Relaxed structures: amorphous SiO2/HfO2 with an oxide layer of 50% Lu and 50% Th

Each slab has the added oxide between SiO2 below and HfO2 above. Learned potentials melted, quenched and relaxed it. DFT then relaxed only its middle, for up to 12 steps.

A slab (Hf24Lu4O110Si24Th4), relaxed in r2SCAN:
166
Lattice="10.5 0 0 0 10.5 0 0 0 29" pbc="T T F"
O 3.696 0.195 5.04
O 1.957 2.213 5.078
O 0.95 10.071 5.127
O 6.264 9.827 5.24
O 7.103 7.134 5.414
O 8.821 9.131 5.423
Si 2.177 0.62 5.5
O 6.562 4.452 5.508
O 9.173 5.46 5.504
O 1.336 4.87 5.594
O 0.394 7.495 5.755
Si 5.102 0.3 5.897
Si 2.313 3.588 5.944
O 3.919 3.954 5.853
Si 7.304 8.705 5.868
Si 10.387 9.056 5.911
O 5.554 1.892 6.016
Si 7.601 5.665 5.951
Si 0.138 5.901 6.105
Si 5.445 3.518 6.311
O 2.238 0.575 7.109
O 4.855 10.169 7.381
O 2.057 3.175 7.492
O 6.982 8.707 7.482
O 10.259 9.547 7.454
O 7.612 5.646 7.573
O 0.058 5.784 7.719
O 5.776 3.847 7.901
Si 1.889 1.726 8.176
Si 5.565 8.991 8.246
O 4.657 7.613 8.286
O 0.335 1.472 8.573
Si 6.919 4.729 8.705
O 2.323 6.473 8.651
Si 10.296 10.442 8.782
O 8.661 0.041 9.06
Si 0.791 6.099 9.121
O 7.6 3.389 9.42
Si 3.683 6.843 9.392
O 2.683 1.736 9.583
O 6.102 9.618 9.666
O 5.279 1.832 9.758
O 6.692 5.752 9.93
O 0.079 7.257 9.937
O 0.821 4.786 10.064
O 4.244 5.481 10.128
O 0.419 10.028 10.224
Si 7.568 10.217 10.192
Si 6.636 2.517 10.399
Si 3.948 1.423 10.535
O 3.451 7.885 10.58
O 7.357 1.181 10.967
Si 5.591 5.233 11.014
O 3.549 10.431 11.024
O 8.075 9.074 11.216
O 6 3.681 11.401
Si 0.622 4.476 11.646
Lu 10.192 8.358 11.597
O 0.57 2.848 11.657
Si 3.332 8.956 11.759
O 3.8 2.253 11.925
Th 1.168 0.887 12.069
O 9.684 5.057 12.212
O 1.819 9.037 12.326
O 5.655 6.068 12.374
O 1.741 5.166 12.576
O 4.531 8.791 12.804
Th 6.643 8.189 13.006
O 8.848 7.35 13.086
O 9.967 10.156 13.057
Si 3.861 2.23 13.58
Si 9.28 5.832 13.585
O 7.266 10.342 13.605
O 2.666 1.145 13.867
Si 8.811 0.183 14.048
O 3.544 3.743 14.042
O 8.991 1.796 14.186
Lu 5.205 5.104 14.328
O 7.964 5.22 14.317
O 0.617 3.39 14.396
O 5.111 1.74 14.472
Hf 1.799 5.022 14.635
O 10.485 6.03 14.672
O 6.125 7.064 14.981
O 3.568 6.27 15.073
Si 10.163 2.405 15.21
Lu 6.497 0.572 15.604
O 8.639 10.104 15.574
O 0.554 1.131 15.687
O 5.105 9.607 15.807
Th 2.776 0.454 16.139
O 5.876 4.264 16.187
Hf 4.465 7.71 16.256
O 2.608 8.824 16.29
O 9.242 3.163 16.35
O 2.033 4.332 16.546
Th 7.72 5.875 16.5
Lu 9.803 9.389 17.215
O 8.378 7.805 17.476
O 6.035 6.939 17.587
O 6.89 1.592 17.656
O 3.711 2.106 17.782
Hf 5.666 3.304 17.894
O 1.165 10.441 17.851
O 3.53 7.217 18.028
O 0.548 7.839 18.128
O 0.525 2.533 18.345
Hf 9.185 3.402 18.306
Hf 2.279 3.633 18.297
O 3.908 10.064 18.274
O 7.315 4.288 18.39
O 9.787 5.23 18.366
Hf 2.306 8.8 18.547
O 9.233 0.001 18.942
O 4.274 4.417 18.852
Hf 7.146 7.774 19.18
O 6.638 9.626 19.305
O 1.856 5.138 19.51
Hf 0.489 0.908 19.596
Hf 7.387 0.873 19.564
Hf 0.246 6.508 19.563
Hf 3.75 0.941 19.664
Hf 3.775 6.161 19.684
O 5.583 1.96 19.975
O 2.222 2.241 20.093
O 8.992 2.258 20.051
O 8.991 7.447 20.124
O 2.078 10.19 20.114
O 5.447 7.252 20.163
O 2.129 7.499 20.172
O 0.305 0.963 21.774
O 3.801 0.963 21.773
O 7.306 0.964 21.773
O 0.306 6.213 21.772
O 3.809 6.214 21.773
O 7.31 6.214 21.77
O 0.309 3.491 21.972
O 3.81 3.491 21.973
O 7.312 3.492 21.97
O 0.309 8.741 21.968
O 3.809 8.742 21.968
O 7.307 8.741 21.965
Hf 2.058 2.379 22.259
Hf 5.561 2.381 22.258
Hf 9.059 2.379 22.259
Hf 2.059 7.63 22.255
Hf 5.558 7.63 22.253
Hf 9.058 7.629 22.253
Hf 0.309 4.965 23.36
Hf 3.81 4.965 23.36
Hf 7.312 4.969 23.358
Hf 0.307 10.216 23.358
Hf 3.807 10.217 23.358
Hf 7.307 10.214 23.357
O 2.056 1.011 23.732
O 5.555 1.012 23.73
O 9.057 1.012 23.734
O 2.06 6.261 23.728
O 5.561 6.262 23.727
O 9.058 6.265 23.731
O 2.058 3.819 23.787
O 5.562 3.821 23.784
O 9.06 3.822 23.784
O 2.058 9.07 23.78
O 5.558 9.07 23.781
O 9.056 9.071 23.777

A slab (Hf24Lu4O110Si24Th4), relaxed in r2SCAN:
166
Lattice="10.5 0 0 0 10.5 0 0 0 29" pbc="T T F"
O 8.274 3.358 5.34
O 6.327 1.685 5.421
O 5.627 4.313 5.655
O 10.084 5.055 5.749
O 4.597 10.316 5.781
O 1.891 0.118 5.88
Si 6.782 3.162 5.912
O 0.167 2.249 6.054
Si 9.652 3.538 6.196
O 1.067 7.062 6.202
O 9.02 7.674 6.221
O 9.786 10.264 6.181
Si 5.993 0.391 6.349
O 7.184 9.766 6.283
O 3.271 8.268 6.421
O 3.303 5.57 6.496
Si 3.222 9.884 6.501
Si 0.534 0.724 6.583
Si 10.114 6.482 6.559
Si 8.67 9.215 6.712
Si 4.653 4.762 6.921
Si 2.508 6.942 6.913
O 6.888 3.154 7.54
O 4.352 3.371 7.757
O 9.363 3.619 7.779
O 5.704 0.952 7.873
O 5.41 5.811 7.887
O 3.261 10.345 8.053
O 0.81 0.624 8.213
O 9.987 6.098 8.151
Si 5.638 2.513 8.346
O 8.748 9.251 8.333
O 2.224 7.022 8.506
Si 9.175 4.836 8.818
O 6.569 7.898 8.831
Si 2.168 0.381 9.103
O 7.698 5.417 9.082
Si 6.348 6.304 9.087
Si 7.79 8.725 9.516
O 2.615 1.923 9.581
O 2.378 4.723 9.812
O 5.873 2.692 9.909
Si 2.048 6.337 9.974
O 9.68 4.122 10.208
O 8.574 7.648 10.446
O 7.179 9.957 10.39
O 1.769 10.082 10.416
Si 2.549 3.256 10.534
O 5.611 6.152 10.536
O 0.619 6.809 10.616
O 10.116 1.385 10.692
O 3.139 6.939 10.987
O 5.082 8.644 11.241
Si 0.461 0.12 11.298
Si 10.168 2.967 11.267
Si 9.931 7.66 11.338
O 4.929 0.705 11.383
Si 5.326 2.351 11.39
O 3.859 3.083 11.521
O 1.282 3.189 11.518
Si 4.658 7.104 11.45
O 10.151 9.258 11.508
Si 6.007 9.931 11.512
O 6.327 2.562 12.579
O 1.131 0.603 12.665
O 9.568 3.017 12.739
O 9.657 7.044 12.795
O 4.802 6.812 13.042
O 6.553 9.945 13.019
Lu 3.258 0.524 13.155
O 3.347 9.114 13.744
O 2.641 5.39 13.821
Lu 0.194 1.916 14.185
Lu 6.937 1.437 14.283
Si 4.097 5.888 14.254
Si 9.126 7.175 14.336
O 7.507 7.231 14.507
O 9.054 0.8 14.61
O 4.831 0.857 14.637
O 5.352 4.972 14.692
Th 5.47 8.781 14.826
O 2.005 0.735 14.991
O 9.87 8.48 15.022
O 9.545 5.79 15.109
Lu 1.787 9.067 15.336
O 3.813 6.949 15.506
Th 1.344 4.966 15.649
O 2.978 3.492 15.698
O 7.178 2.841 15.913
Th 7.162 5.155 15.88
O 7.064 9.969 15.851
O 0.156 3.009 16
Hf 9.046 10.1 16.173
Th 3.598 1.61 16.478
O 3.636 9.43 16.455
O 1.531 7.15 16.798
O 6.029 7.111 16.855
O 0.459 9.697 17.077
O 8.914 1.212 17.617
Hf 3.65 7.726 17.575
O 5.926 4.223 17.719
O 1.442 4.271 17.846
O 5.473 1.328 17.889
O 1.835 1.459 17.959
Hf 7.165 2.515 18.038
O 8.828 3.88 17.984
O 8.842 6.621 17.976
O 8.673 9.069 17.987
Hf 0.123 2.616 18.067
Hf 0.136 7.908 18.186
Hf 7.079 7.8 18.423
O 5.142 8.737 18.631
O 2.233 8.572 18.804
O 3.693 6.123 18.898
Hf 1.708 10.47 19.382
Hf 5.481 0.033 19.495
Hf 8.877 0.001 19.521
Hf 5.343 4.898 19.492
Hf 1.965 5.078 19.537
Hf 8.936 5.194 19.484
O 0.339 6.339 19.526
O 0.007 1.172 19.663
O 7.245 1.16 19.655
O 6.929 6.265 19.65
O 3.588 0.366 19.782
O 0.102 3.814 19.944
O 10.493 9.083 19.925
O 7.08 3.728 19.951
O 3.626 3.825 20.009
O 7.173 9.127 20.026
O 1.853 4.944 21.625
O 5.354 4.948 21.626
O 8.846 4.949 21.627
O 1.853 10.193 21.62
O 5.354 10.197 21.622
O 8.845 10.197 21.621
O 1.856 2.418 21.816
O 5.358 2.42 21.821
O 8.856 2.421 21.819
O 1.855 7.667 21.818
O 5.356 7.669 21.822
O 8.854 7.67 21.819
Hf 0.106 3.533 22.107
Hf 3.606 3.533 22.107
Hf 7.106 3.538 22.11
Hf 0.106 8.781 22.103
Hf 3.607 8.782 22.104
Hf 7.105 8.787 22.107
Hf 1.856 0.946 23.203
Hf 5.357 0.947 23.207
Hf 8.855 0.948 23.206
Hf 1.856 6.196 23.208
Hf 5.357 6.197 23.211
Hf 8.854 6.199 23.21
O 0.107 2.093 23.632
O 3.605 2.092 23.633
O 7.107 2.095 23.634
O 0.104 4.903 23.578
O 3.606 4.902 23.581
O 7.103 4.904 23.589
O 0.106 7.345 23.633
O 3.605 7.345 23.635
O 7.107 7.346 23.636
O 0.103 10.152 23.573
O 3.605 10.152 23.576
O 7.104 10.153 23.583

A slab (Hf24Lu4O110Si24Th4), relaxed in r2SCAN:
166
Lattice="10.5 0 0 0 10.5 0 0 0 30" pbc="T T F"
O 10.432 10.447 5.331
O 2.629 0.649 5.432
O 0.204 5.222 5.429
O 2.8 4.302 5.549
O 7.85 9.579 5.455
O 0.784 2.546 5.61
O 8.093 5.905 5.62
O 5.471 4.987 5.661
O 6.049 7.687 5.814
O 9.876 7.841 5.783
O 5.212 10.276 5.828
Si 1.084 0.961 5.913
Si 1.238 4.073 6.01
Si 9.383 9.387 6.024
O 4.524 2.376 6.144
Si 6.55 6.152 6.127
Si 9.622 6.257 6.13
Si 4.257 4.004 6.244
Si 6.425 9.243 6.212
Si 4.026 0.804 6.301
O 1.032 0.646 7.5
O 1.184 4.244 7.622
O 9.28 9.691 7.63
O 6.723 6.075 7.722
O 9.85 6.064 7.748
O 3.598 0.367 7.834
O 4.113 4.438 7.801
O 6.734 9.429 7.814
Si 2.177 0.593 8.623
Si 0.467 5.274 8.642
Si 8.024 10.09 8.578
O 7.815 1.216 8.668
O 5.628 2.714 8.948
Si 4.683 4.011 9.24
O 1.409 6.621 9.151
O 1.917 9.533 9.3
Si 6.729 6.184 9.36
O 2.033 1.809 9.601
Si 6.987 2.17 9.627
O 7.958 3.41 9.701
O 10.379 4.411 9.821
Si 2.103 7.98 9.827
O 5.612 5.139 9.931
O 6.275 7.595 10
O 3.704 7.74 9.983
O 8.136 5.845 10.119
O 8.242 9.739 10.115
O 3.464 3.841 10.305
Si 8.893 4.435 10.445
O 5.175 9.864 10.707
Si 5.022 8.252 10.789
Si 2.754 2.494 10.877
O 6.594 1.549 11.08
O 3.978 1.56 11.309
O 1.599 7.962 11.414
Si 5.295 0.712 11.566
O 9.404 8.147 11.561
Si 8.838 9.676 11.639
O 9.065 3.861 11.948
O 10.083 0.151 11.993
O 10.488 5.911 12.014
O 1.707 2.581 12.06
Si 0.204 7.489 12.149
O 4.942 7.935 12.4
O 7.694 9.712 12.77
Si 9.862 4.795 13.012
O 5.244 0.455 13.184
Hf 0.853 1.179 13.235
O 3.229 5.872 13.408
Lu 2.845 8.123 13.592
O 0.536 7.835 13.681
O 2.159 10.228 13.678
Th 5.362 5.328 13.783
O 0.557 4.293 13.934
O 8.624 5.316 13.939
Lu 6.222 8.976 14.142
O 5.814 2.957 14.227
O 9.7 1.619 14.329
Si 5.498 1.406 14.538
O 5.557 7.085 14.929
O 1.618 1.885 15.039
Hf 2.091 5.059 15.001
O 6.727 0.497 15.148
O 3.974 9.136 15.198
Hf 8.76 0.233 15.282
O 8.467 8.699 15.282
O 4.005 4.627 15.488
O 4.32 1.381 15.645
Si 8.577 5.003 15.576
O 1.967 6.985 15.564
Hf 10.337 8.036 15.634
O 0.354 9.968 15.674
Hf 2.566 0.182 15.818
O 6.962 5.008 15.773
O 9.107 3.615 16.148
O 9.574 6.155 16.161
Hf 0.246 2.467 16.527
O 1.208 4.255 16.661
Th 5.54 3.605 16.897
O 9.052 1.055 17
Th 4.03 7.484 16.996
O 2.063 1.46 17.447
O 2.471 9.293 17.523
O 10.457 7.936 17.716
O 5.181 5.637 17.815
O 6.871 2.177 18.149
Lu 0.501 5.791 18.063
O 2.62 6.101 18.103
O 6.509 8.897 18.213
O 10.479 2.404 18.623
O 4.267 3.126 18.787
Lu 8.361 8.036 18.806
O 9.01 5.776 18.857
Hf 8.832 1.37 18.982
Hf 1.057 9.132 19.082
Hf 2.493 1.931 19.305
O 4.223 7.842 19.33
O 9.532 9.904 19.253
O 4.325 0.773 19.574
Hf 5.274 9.478 19.649
Th 3.968 5.472 19.787
Hf 5.888 2.298 19.889
O 6.12 4.368 19.989
O 1.311 7.502 20.111
O 1.638 0.293 20.169
O 6.887 0.452 20.248
O 2.158 3.776 20.179
O 8.16 2.907 20.302
Hf 8.003 4.933 20.28
O 7.45 7.101 20.491
O 5.399 9.128 21.654
O 5.249 5.938 21.836
O 0.124 5.516 21.878
O 0.225 2.006 21.994
O 5.466 2.115 22.037
O 2.732 5.618 22.039
O 0.194 9.041 22.007
O 2.654 9.08 21.98
O 2.671 1.962 22.125
Hf 1.543 0.276 22.349
Hf 6.658 0.275 22.273
Hf 1.831 3.826 22.267
O 7.926 5.319 22.329
Hf 1.625 7.28 22.285
Hf 6.867 7.145 22.456
O 7.902 9.171 22.5
O 7.977 1.686 22.925
Hf 6.779 3.624 23.415
Hf 4.141 9.053 23.394
Hf 9.505 5.504 23.513
Hf 4.261 5.754 23.548
Hf 4.193 1.867 23.646
Hf 9.738 2.167 23.646
Hf 9.563 8.846 23.551
O 3.417 3.831 23.717
O 5.436 0.09 23.842
O 0.502 3.83 23.792
O 5.49 7.583 23.83
O 0.311 7.256 23.855
O 2.998 7.371 23.883
O 2.887 0.213 23.956
O 10.41 0.241 23.999
O 8.371 7.196 23.974
O 5.949 5.109 24.334
O 8.589 3.776 24.355
O 5.719 2.557 24.654

A slab (Hf24Lu4O110Si24Th4), relaxed in r2SCAN:
166
Lattice="10.5 0 0 0 10.5 0 0 0 30" pbc="T T F"
O 8.019 7.15 5.487
O 6.321 9.27 5.593
O 5.318 6.712 5.739
O 8.17 0.663 5.943
O 4.869 4.063 5.88
O 5.598 1.404 6.114
O 0.346 6.641 6.135
Si 6.573 7.713 6.065
O 3.066 2.214 6.293
Si 6.651 0.181 6.379
O 2.818 5.676 6.386
O 0.367 1.914 6.531
Si 4.449 5.534 6.48
Si 9.285 6.987 6.526
Si 4.62 2.615 6.612
O 8.524 3.012 6.712
Si 9.27 1.555 6.808
O 1.88 10.378 6.858
Si 1.857 1.486 7.09
Si 1.638 6.504 7.136
O 9.398 8.479 7.178
O 8.886 5.684 7.408
O 2.342 7.92 7.456
O 6.735 7.722 7.685
Si 8.494 4.187 7.824
O 6.513 10.289 7.978
O 9.37 0.597 8.131
O 4.791 5.529 8.075
Si 1.972 9.331 8.091
O 4.869 2.918 8.214
Si 9.541 9.507 8.434
O 7.057 4.287 8.525
O 1.124 5.967 8.603
O 2.27 1.735 8.677
Si 6.81 8.898 8.795
O 9.59 3.572 8.852
Si 5.484 4.293 8.869
O 0.569 9.319 8.927
O 3.149 9.835 9.083
O 8.328 9.066 9.414
Si 2.83 0.791 9.876
O 5.881 8.425 10.027
Si 1.392 5.7 10.165
O 5.308 4.417 10.437
O 2.973 5.678 10.4
Si 9.801 3.667 10.454
O 3.944 1.712 10.645
O 0.786 4.283 10.646
O 1.743 0.471 11.042
O 8.619 4.598 11.049
O 0.686 6.795 11.136
O 9.779 2.32 11.329
Si 4.23 5.255 11.288
O 7.507 6.879 11.466
Si 6.094 7.72 11.483
O 4.899 6.608 11.822
Si 4.126 2.4 12.133
Si 8.137 5.598 12.206
O 3.768 4.107 12.381
O 5.587 2.196 12.643
O 6.094 8.763 12.65
Si 1.921 0.528 12.657
Si 0.37 6.822 12.727
Si 9.597 1.986 12.907
O 2.875 1.823 13.016
O 8.34 0.99 13.107
O 9.501 5.941 13.087
O 7.054 4.978 13.233
O 0.423 0.998 13.302
O 0.055 8.285 13.257
O 2.425 9.698 13.319
O 1.584 6.258 13.678
O 9.563 3.155 14.014
Lu 9.305 9.76 14.116
Lu 6.661 1.848 14.363
Lu 5.621 8.541 14.639
O 5.473 0.191 14.712
Si 6.392 5.078 14.745
Th 3.214 4.89 14.906
O 5.314 6.311 14.883
Lu 1.81 8.374 14.87
O 5.452 3.766 14.972
O 7.737 8.835 15.131
O 1.443 3.871 15.455
O 0.498 9.819 15.549
O 8.857 0.768 15.734
Th 9.857 4.96 15.689
O 3.633 9.002 15.733
O 7.616 5.16 15.771
Th 0.733 1.497 15.99
O 2.906 1.469 16.154
O 2.576 6.567 16.268
Hf 4.362 0.208 16.397
O 10.045 6.958 16.587
O 6.309 1.319 16.742
Hf 7.632 10.068 16.745
O 5.874 9.014 16.971
O 9.921 3.13 17.182
Hf 2.593 6.99 18.241
O 8.237 8.659 18.169
O 0.513 0.837 18.33
O 4.291 5.814 18.334
Th 6.129 7.249 18.36
O 4.548 0.506 18.464
O 0.916 5.787 18.463
O 8.155 6.032 18.52
O 8.002 0.647 18.576
Hf 9.847 7.306 18.566
Hf 6.132 1.832 18.698
O 1.208 8.472 18.654
Hf 9.463 2.126 18.856
O 5.039 3.348 18.965
O 3.984 8.312 18.988
O 7.665 3.157 19.116
Hf 0.845 10.086 19.898
O 2.578 3.556 20.052
O 9.909 3.556 20.144
Hf 4.229 4.695 20.053
Hf 8.111 4.835 20.096
O 6.328 8.695 20.102
Hf 8.042 9.784 20.106
Hf 4.502 9.887 20.078
Hf 1.051 4.726 20.157
O 9.739 8.753 20.192
O 6.211 5.722 20.444
O 2.671 0.205 20.514
O 6.188 0.772 20.522
O 2.655 6.149 20.487
O 9.745 6.086 20.543
O 9.673 0.791 20.558
O 0.952 4.826 22.2
O 4.447 4.827 22.203
O 7.957 4.83 22.202
O 0.947 10.077 22.195
O 4.457 10.078 22.196
O 7.952 10.079 22.195
O 0.956 2.105 22.383
O 4.45 2.106 22.388
O 7.953 2.105 22.389
O 0.953 7.351 22.393
O 4.452 7.353 22.39
O 7.95 7.354 22.391
Hf 2.702 0.988 22.674
Hf 6.202 0.988 22.677
Hf 9.704 0.986 22.675
Hf 2.702 6.234 22.685
Hf 6.201 6.238 22.682
Hf 9.701 6.235 22.685
Hf 0.955 3.57 23.781
Hf 4.451 3.57 23.783
Hf 7.955 3.571 23.782
Hf 0.952 8.821 23.78
Hf 4.453 8.822 23.779
Hf 7.952 8.825 23.78
O 2.7 10.111 24.142
O 2.702 2.418 24.208
O 6.202 2.424 24.204
O 9.706 2.421 24.202
O 2.698 4.861 24.159
O 6.202 4.864 24.153
O 9.707 4.863 24.159
O 2.704 7.671 24.211
O 6.2 7.674 24.208
O 9.7 7.673 24.208
O 6.204 10.117 24.151
O 9.701 10.115 24.15

A slab (Hf24Lu4O110Si24Th4), relaxed in r2SCAN:
166
Lattice="10.5 0 0 0 10.5 0 0 0 30" pbc="T T F"
O 5.676 0.878 5.408
O 5.989 3.707 5.541
O 4.788 8.552 5.624
O 7.83 5.786 5.816
O 5.156 6.067 6.171
Si 5.198 10.013 6.228
Si 5.959 2.256 6.291
Si 6.423 5.077 6.317
O -0.001 6.681 6.263
O 2.629 6.923 6.303
Si 4.192 7.309 6.53
O 2.158 2.069 6.685
O 1.403 4.589 6.68
Si 8.938 6.659 6.671
O 8.448 8.192 6.664
O 8.978 0.225 6.899
O 7.445 2.252 6.914
O 3.774 10.405 6.897
Si 1.363 6.176 7.003
O 10.113 2.678 7.206
O 6.44 9.789 7.249
O 4.737 2.256 7.391
Si 1.163 3.161 7.367
Si 3.377 1.341 7.481
Si 8.837 1.728 7.511
Si 8.029 9.513 7.457
O 6.666 4.734 7.911
O 4.245 7.67 8.128
O 8.926 6.031 8.181
O 1.363 6.406 8.631
O 6.693 7.176 8.752
O 1.645 3.34 8.922
Si 7.486 5.762 8.865
O 2.813 1.052 8.978
O 8.643 1.626 9.119
O 8.263 9.516 9.067
Si 5.213 7.354 9.368
Si 7.948 0.388 9.884
Si 2.17 2.166 9.995
O 4.883 6.021 10.169
O 5.04 8.676 10.249
O 6.395 0.493 10.286
Si 1.317 6.363 10.264
O 7.804 5.283 10.359
O 10.442 5.602 10.7
O 0.877 1.501 10.821
O 2.481 5.372 10.856
O 1.531 7.812 10.936
O 3.266 2.498 11.137
O 8.921 0.293 11.239
Si 5.547 9.88 11.202
Si 8.988 5.878 11.326
O 8.861 7.509 11.432
Si 3.944 5.718 11.468
Si 10.309 0.986 11.892
O 4.233 10.273 12.008
O 6.753 9.246 12.086
O 4.593 4.444 12.188
Lu 2.868 8.646 12.316
Si 4.308 2.87 12.36
O 5.79 2.201 12.53
O 3.947 6.951 12.48
Hf 8.601 9.054 12.495
O 8.746 5.263 12.771
O 0.193 10.133 12.762
O 9.701 2.084 12.915
O 3.709 2.69 13.871
O 9.086 7.979 14.317
Si 10.062 2.645 14.437
O 1.014 3.283 14.404
O 7.778 10.058 14.367
Th 6.737 2.188 14.5
O 2.279 8.41 14.472
Lu 8.129 5.608 14.662
O 8.82 3.555 14.943
O 6.69 7.417 15.012
Si 7.743 8.637 15.144
Th 0.495 9.601 15.067
O 6.367 4.463 15.252
O 9.873 1.318 15.428
O 5.29 0.936 15.642
Th 2.778 3.195 15.759
O 1.773 0.705 16.031
O 3.45 5.524 15.992
Hf 2.732 7.357 16.252
Lu 5.623 6.108 16.483
O 0.896 8.151 16.673
O 8.173 8.817 16.705
O 4.464 8.094 16.775
O 7.082 2.073 16.965
O 7.973 6.139 17.014
O 0.81 3.408 17.079
Si 5.611 1.353 17.163
Hf 0.404 1.447 17.289
O 4.516 2.573 17.463
Si 8.037 7.604 17.811
O 5.557 0.186 18.333
Th 7.96 3.881 18.29
O 2.712 7.274 18.423
O 10.243 10.43 18.425
O 5.863 5.077 18.508
O 6.552 7.683 18.532
O 1.979 1.848 18.6
O 9.344 7.659 18.746
Lu 0.894 8.629 18.824
Hf 4.388 8.738 18.774
O 2.751 9.843 18.819
O 9.582 2.333 18.896
O 9.883 4.967 18.869
O 2.738 4.532 18.956
Hf 0.89 3.584 19.282
Hf 4.562 3.596 19.289
O 6.468 2.631 19.547
Hf 2.549 0.789 20.266
Hf 6.031 0.843 20.34
Hf 9.812 0.782 20.289
Hf 2.678 6.161 20.265
O 4.467 7.355 20.252
O 4.178 2.017 20.44
Hf 6.305 6.349 20.364
Hf 9.588 6.323 20.389
O 0.942 7.253 20.427
O 7.854 4.842 20.545
O 7.902 0.103 20.639
O 4.516 9.987 20.709
O 0.868 2.091 20.752
O 4.501 4.89 20.842
O 7.895 7.35 20.849
O 0.864 10.003 20.764
O 0.997 4.834 20.866
O 2.666 0.727 22.443
O 6.166 0.731 22.444
O 9.659 0.732 22.445
O 2.667 5.977 22.443
O 6.165 5.98 22.442
O 9.658 5.981 22.443
O 2.671 3.451 22.635
O 6.171 3.454 22.64
O 9.67 3.456 22.64
O 2.671 8.702 22.636
O 6.172 8.705 22.641
O 9.669 8.706 22.64
Hf 0.921 4.568 22.927
Hf 4.42 4.569 22.927
Hf 7.919 4.571 22.93
Hf 0.921 9.818 22.927
Hf 4.422 9.819 22.928
Hf 7.919 9.821 22.932
Hf 2.671 1.982 24.027
Hf 6.17 1.984 24.03
Hf 9.669 1.985 24.029
Hf 2.671 7.231 24.025
Hf 6.171 7.232 24.029
Hf 9.669 7.235 24.028
O 0.917 0.689 24.397
O 4.421 0.689 24.4
O 7.916 0.692 24.404
O 0.917 5.939 24.395
O 4.42 5.938 24.398
O 7.915 5.941 24.402
O 0.923 3.13 24.453
O 4.418 3.131 24.454
O 7.922 3.134 24.456
O 0.923 8.38 24.453
O 4.42 8.38 24.454
O 7.922 8.383 24.456
